Relaxed structures from a DFT study of these cases:
- pseudomorphic Pd on Au(110)
- Pd (Fm-3m)

They can include metastable forms and reference structures, such as a clean host or a free molecule. Learned potentials proposed many of the starting structures, and made any amorphous part.

Whole layers (Au11Pd), relaxed in r2SCAN+rVV10 with the first 3 atoms held:
12
Lattice="2.8996 0 0 0 4.1007 0 0 0 36.5" pbc="T T F"
Au 0 0 2
Au 1.45 2.05 3.45
Au 0 0 4.9
Au 1.45 2.05 6.35
Au 0 0 7.794
Au 1.45 2.05 9.25
Au 0 0 10.689
Au 1.45 2.05 12.144
Au 0 0 13.593
Au 1.45 2.05 14.998
Au 0 0 16.578
Pd 1.45 2.05 17.68

Whole layers (Au11Pd), relaxed in PBEsol with the first 3 atoms held:
12
Lattice="2.8872 0 0 0 4.0832 0 0 0 36.3441" pbc="T T F"
Au 0 0 1.992
Au 1.444 2.042 3.435
Au 0 0 4.879
Au 1.444 2.042 6.32
Au 0 0 7.758
Au 1.444 2.042 9.207
Au 0 0 10.641
Au 1.444 2.042 12.087
Au 0 0 13.531
Au 1.444 2.042 14.928
Au 0 0 16.496
Pd 1.444 2.042 17.597

Whole layers (Au11Pd), relaxed in rev-vdW-DF2 with the first 3 atoms held:
12
Lattice="2.9225 0 0 0 4.133 0 0 0 36.7876" pbc="T T F"
Au 0 0 2.016
Au 1.461 2.067 3.477
Au 0 0 4.938
Au 1.461 2.067 6.399
Au 0 0 7.855
Au 1.461 2.067 9.322
Au 0 0 10.773
Au 1.461 2.067 12.239
Au 0 0 13.7
Au 1.461 2.067 15.115
Au 0 0 16.707
Pd 1.461 2.067 17.815

Whole layers (Au11Pd), relaxed in RPBE with the first 3 atoms held:
12
Lattice="2.9686 0 0 0 4.1982 0 0 0 37.368" pbc="T T F"
Au 0 0 2.048
Au 1.484 2.099 3.532
Au 0 0 5.016
Au 1.484 2.099 6.502
Au 0 0 7.977
Au 1.484 2.099 9.471
Au 0 0 10.94
Au 1.484 2.099 12.435
Au 0 0 13.914
Au 1.484 2.099 15.354
Au 0 0 16.987
Pd 1.484 2.099 18.088

Whole layers (Au11Pd2), relaxed in PBEsol with the first 3 atoms held:
13
Lattice="2.8872 0 0 0 4.0832 0 0 0 36.3441" pbc="T T F"
Au 0 0 1.992
Au 1.444 2.042 3.435
Au 0 0 4.879
Au 1.444 2.042 6.317
Au 0 0 7.771
Au 1.444 2.042 9.205
Au 0 0 10.661
Au 1.444 2.042 12.097
Au 0 0 13.539
Au 1.444 2.041 14.992
Au 0 0 16.371
Pd 1.444 2.041 17.851
Pd 0 0 18.982

Whole layers (Au11Pd2), relaxed in rev-vdW-DF2 with the first 3 atoms held:
13
Lattice="2.9225 0 0 0 4.133 0 0 0 36.7876" pbc="T T F"
Au 0 0 2.016
Au 1.461 2.067 3.477
Au 0 0 4.938
Au 1.461 2.067 6.397
Au 0 0 7.869
Au 1.461 2.066 9.321
Au 0 0 10.796
Au 1.461 2.066 12.251
Au 0 0 13.711
Au 1.461 2.066 15.182
Au 0 0 16.578
Pd 1.461 2.066 18.067
Pd 2.922 0 19.22

Whole layers (Au11Pd2), relaxed in RPBE with the first 3 atoms held:
13
Lattice="2.9686 0 0 0 4.1982 0 0 0 37.368" pbc="T T F"
Au 0 0 2.048
Au 1.484 2.099 3.532
Au 0 0 5.016
Au 1.484 2.099 6.498
Au 0 0 7.994
Au 1.484 2.099 9.47
Au 0 0 10.969
Au 1.484 2.099 12.447
Au 0 0 13.932
Au 1.484 2.099 15.424
Au 0 0 16.845
Pd 1.484 2.099 18.352
Pd 0 0 19.526

Whole layers (Au11Pd2, net moment 0.4 μB), relaxed in r2SCAN+rVV10 with the first 3 atoms held:
13
Lattice="2.8996 0 0 0 4.1007 0 0 0 36.5" pbc="T T F"
Au 0 0 2
Au 1.45 2.05 3.45
Au 0 0 4.9
Au 1.45 2.05 6.35
Au 0 0 7.808
Au 1.45 2.05 9.253
Au 0 0 10.716
Au 1.45 2.05 12.151
Au 0 0 13.633
Au 1.45 2.05 15.017
Au 0 0 16.602
Pd 1.45 2.05 17.749
Pd 1.45 0 19.266

Whole layers (Au11Pd2), relaxed in r2SCAN+rVV10 with the first 3 atoms held:
13
Lattice="2.8996 0 0 0 4.1007 0 0 0 36.5" pbc="T T F"
Au 0 0 2
Au 1.45 2.05 3.45
Au 0 0 4.9
Au 1.45 2.05 6.347
Au 0 0 7.811
Au 1.45 2.05 9.248
Au 0 0 10.719
Au 1.45 2.05 12.157
Au 0 0 13.608
Au 1.45 2.05 15.091
Au 0 0 16.444
Pd 0 2.05 18.212
Pd 1.45 0 18.915

Whole layers (Au11Pd2, net moment 0.3 μB), relaxed in r2SCAN+rVV10 with the first 3 atoms held:
13
Lattice="2.8996 0 0 0 4.1007 0 0 0 36.5" pbc="T T F"
Au 0 0 2
Au 1.45 2.05 3.45
Au 0 0 4.9
Au 1.45 2.05 6.346
Au 0 0 7.809
Au 1.45 2.05 9.248
Au 0 0 10.71
Au 1.45 2.05 12.158
Au 0 0 13.589
Au 1.45 2.05 15.1
Au 0 0 16.419
Pd 0 2.05 18.012
Pd 0 0 19.467

Whole layers (Au11Pd2), relaxed in r2SCAN+rVV10 with the first 3 atoms held:
13
Lattice="2.8996 0 0 0 4.1007 0 0 0 36.5" pbc="T T F"
Au 0 0 2
Au 1.45 2.05 3.45
Au 0 0 4.9
Au 1.45 2.05 6.347
Au 0 0 7.809
Au 1.45 2.05 9.25
Au 0.001 4.1 10.713
Au 1.452 2.049 12.156
Au 0.003 4.1 13.606
Au 1.453 2.049 15.065
Au 0.005 4.099 16.452
Pd 1.455 2.05 17.927
Pd 0.006 4.1 19.077

Whole layers (Au11Pd3), relaxed in PBEsol with the first 3 atoms held:
14
Lattice="2.8872 0 0 0 4.0832 0 0 0 36.3441" pbc="T T F"
Au 0 0 1.991
Au 1.444 2.042 3.435
Au 0 0 4.879
Au 1.442 2.042 6.318
Au 2.885 0 7.77
Au 1.44 2.042 9.206
Au 2.882 0 10.659
Au 1.437 2.042 12.095
Au 2.88 0 13.545
Au 1.435 2.042 14.972
Au 2.878 0 16.423
Pd 1.434 2.042 17.727
Pd 2.875 0 19.176
Pd 1.43 2.042 20.292

Whole layers (Au11Pd3, net moment 0.2 μB), relaxed in rev-vdW-DF2 with the first 3 atoms held:
14
Lattice="2.9225 0 0 0 4.133 0 0 0 36.7876" pbc="T T F"
Au 0 0 2.016
Au 1.461 2.067 3.477
Au 0 0 4.938
Au 1.461 2.067 6.398
Au 2.921 0 7.867
Au 1.46 2.067 9.322
Au 2.921 0 10.793
Au 1.459 2.066 12.249
Au 2.92 0 13.717
Au 1.458 2.066 15.161
Au 2.919 0 16.632
Pd 1.458 2.066 17.945
Pd 2.918 0 19.409
Pd 1.457 2.066 20.542

Whole layers (Au11Pd3, net moment 0.6 μB), relaxed in RPBE with the first 3 atoms held:
14
Lattice="2.9686 0 0 0 4.1982 0 0 0 37.368" pbc="T T F"
Au 0 0 2.048
Au 1.484 2.099 3.532
Au 0 0 5.016
Au 1.486 2.099 6.501
Au 0.003 0 7.991
Au 1.488 2.099 9.471
Au 0.005 0 10.965
Au 1.491 2.099 12.444
Au 0.008 0 13.935
Au 1.494 2.099 15.404
Au 0.011 0 16.897
Pd 1.497 2.099 18.235
Pd 0.015 0 19.719
Pd 1.5 2.099 20.875

Whole layers (Au11Pd3, net moment 0.8 μB), relaxed in r2SCAN+rVV10 with the first 3 atoms held:
14
Lattice="2.8996 0 0 0 4.1007 0 0 0 36.5" pbc="T T F"
Au 0 0 2
Au 1.45 2.05 3.45
Au 0 0 4.9
Au 1.45 2.05 6.347
Au 0 0 7.801
Au 1.45 2.05 9.247
Au 0 0 10.699
Au 1.45 2.051 12.153
Au 0 0 13.585
Au 1.45 2.051 15.066
Au 0 0.001 16.435
Pd 1.45 2.051 17.93
Pd 0 0.001 19.087
Pd 0 2.051 20.558

Whole layers (Au11Pd3), relaxed in r2SCAN+rVV10 with the first 3 atoms held:
14
Lattice="2.8996 0 0 0 4.1007 0 0 0 36.5" pbc="T T F"
Au 0 0 2
Au 1.45 2.05 3.45
Au 0 0 4.9
Au 1.45 2.05 6.35
Au 0 0 7.804
Au 1.45 2.05 9.251
Au 0 0 10.709
Au 1.45 2.05 12.149
Au 0 0 13.619
Au 1.45 2.051 15.019
Au 0 0 16.572
Pd 1.45 2.051 17.753
Pd 1.45 0 19.417
Pd 0 2.051 20.175

Whole layers (Au11Pd3), relaxed in r2SCAN+rVV10 with the first 3 atoms held:
14
Lattice="2.8996 0 0 0 4.1007 0 0 0 36.5" pbc="T T F"
Au 0 0 2
Au 1.45 2.05 3.45
Au 0 0 4.9
Au 1.45 2.05 6.349
Au 0 0 7.798
Au 1.45 2.05 9.246
Au 0 0 10.699
Au 1.45 2.051 12.139
Au 0 0 13.605
Au 1.45 2.051 15.003
Au 0 0 16.546
Pd 1.45 2.051 17.723
Pd 1.45 0 19.228
Pd 1.45 2.051 20.695

Whole layers (Au11Pd3, net moment 0.8 μB), relaxed in r2SCAN+rVV10 with the first 3 atoms held:
14
Lattice="2.8996 0 0 0 4.1007 0 0 0 36.5" pbc="T T F"
Au 0 0 2
Au 1.45 2.05 3.45
Au 0 0 4.9
Au 1.45 2.05 6.346
Au 0 0 7.802
Au 1.45 2.05 9.245
Au 0 0 10.7
Au 1.45 2.05 12.151
Au 0 0 13.579
Au 1.45 2.05 15.091
Au 0 0 16.41
Pd 0 2.05 18.12
Pd 1.45 0 18.987
Pd 1.45 2.05 20.543

Whole layers (Au11Pd3, net moment 1 μB), relaxed in r2SCAN+rVV10 with the first 3 atoms held:
14
Lattice="2.8996 0 0 0 4.1007 0 0 0 36.5" pbc="T T F"
Au 0 0 2
Au 1.45 2.05 3.45
Au 0 0 4.9
Au 1.45 2.05 6.347
Au 0 0 7.803
Au 1.45 2.05 9.247
Au 0 0 10.702
Au 1.45 2.05 12.156
Au 0 0 13.579
Au 1.45 2.051 15.103
Au 0 0 16.408
Pd 0 2.051 18.035
Pd 1.45 0 19.288
Pd 0 2.051 20.546

Whole layers (Au11Pd3), relaxed in r2SCAN+rVV10 with the first 3 atoms held:
14
Lattice="2.8996 0 0 0 4.1007 0 0 0 36.5" pbc="T T F"
Au 0 0 2
Au 1.45 2.05 3.45
Au 0 0 4.9
Au 1.45 2.05 6.346
Au 0 0 7.8
Au 1.45 2.05 9.245
Au 0 0 10.695
Au 1.45 2.05 12.155
Au 0 0 13.564
Au 1.45 2.05 15.115
Au 0 0 16.385
Pd 0 2.05 17.987
Pd 0 0 19.643
Pd 1.45 2.051 20.375

Whole layers (Au11Pd3), relaxed in r2SCAN+rVV10 with the first 3 atoms held:
14
Lattice="2.8996 0 0 0 4.1007 0 0 0 36.5" pbc="T T F"
Au 0 0 2
Au 1.45 2.05 3.45
Au 0 0 4.9
Au 1.45 2.05 6.347
Au 0 0 7.797
Au 1.45 2.051 9.246
Au 0 0.001 10.69
Au 1.45 2.051 12.153
Au 0 0.001 13.562
Au 1.45 2.051 15.103
Au 0 0.001 16.387
Pd 0 2.051 18.002
Pd 0 0.001 19.471
Pd 0 2.051 20.922

Whole layers (Au11Pd3, net moment 0.9 μB), relaxed in r2SCAN+rVV10 with the first 3 atoms held:
14
Lattice="2.8996 0 0 0 4.1007 0 0 0 36.5" pbc="T T F"
Au 0 0 2
Au 1.45 2.05 3.45
Au 0 0 4.9
Au 1.449 2.05 6.348
Au 2.898 0 7.805
Au 1.448 2.05 9.249
Au 2.897 0 10.708
Au 1.447 2.05 12.152
Au 2.896 0 13.607
Au 1.446 2.051 15.045
Au 2.896 0 16.503
Pd 1.446 2.051 17.817
Pd 2.893 0.001 19.267
Pd 1.443 2.052 20.389

Whole layers (Au11Pd), relaxed in r2SCAN+rVV10 with the first 3 atoms held:
12
Lattice="2.8996 0 0 0 4.1007 0 0 0 36.5" pbc="T T F"
Au 0 0 2
Au 1.45 2.05 3.45
Au 0 0 4.9
Au 1.45 2.05 6.349
Au 0 0 7.802
Au 1.45 2.05 9.252
Au 0 0 10.703
Au 1.45 2.05 12.148
Au 0 0 13.607
Au 1.45 2.05 15.011
Pd 0 0 16.468
Au 1.45 2.05 17.747

Whole layers (Au11Pd), relaxed in PBEsol with the first 3 atoms held:
12
Lattice="2.8872 0 0 0 4.0832 0 0 0 36.3441" pbc="T T F"
Au 0 0 1.992
Au 1.444 2.042 3.435
Au 0 0 4.879
Au 1.444 2.042 6.318
Au 0 0 7.764
Au 1.444 2.042 9.206
Au 0 0 10.648
Au 1.444 2.042 12.086
Au 0 0 13.536
Au 1.444 2.042 14.933
Pd 0 0 16.385
Au 1.444 2.042 17.651

Whole layers (Au11Pd), relaxed in rev-vdW-DF2 with the first 3 atoms held:
12
Lattice="2.9225 0 0 0 4.133 0 0 0 36.7876" pbc="T T F"
Au 0 0 2.016
Au 1.461 2.067 3.477
Au 0 0 4.938
Au 1.461 2.067 6.398
Au 0 0 7.862
Au 1.461 2.067 9.323
Au 0 0 10.785
Au 1.461 2.067 12.242
Au 0 0 13.71
Au 1.461 2.067 15.126
Pd 0 0 16.587
Au 1.461 2.067 17.883

Whole layers (Au11Pd), relaxed in RPBE with the first 3 atoms held:
12
Lattice="2.9686 0 0 0 4.1982 0 0 0 37.368" pbc="T T F"
Au 0 0 2.048
Au 1.484 2.099 3.532
Au 0 0 5.016
Au 1.484 2.099 6.5
Au 0 0 7.987
Au 1.484 2.099 9.472
Au 0 0 10.957
Au 1.484 2.099 12.439
Au 0 0 13.931
Au 1.484 2.099 15.369
Pd 0 0 16.855
Au 1.484 2.099 18.169
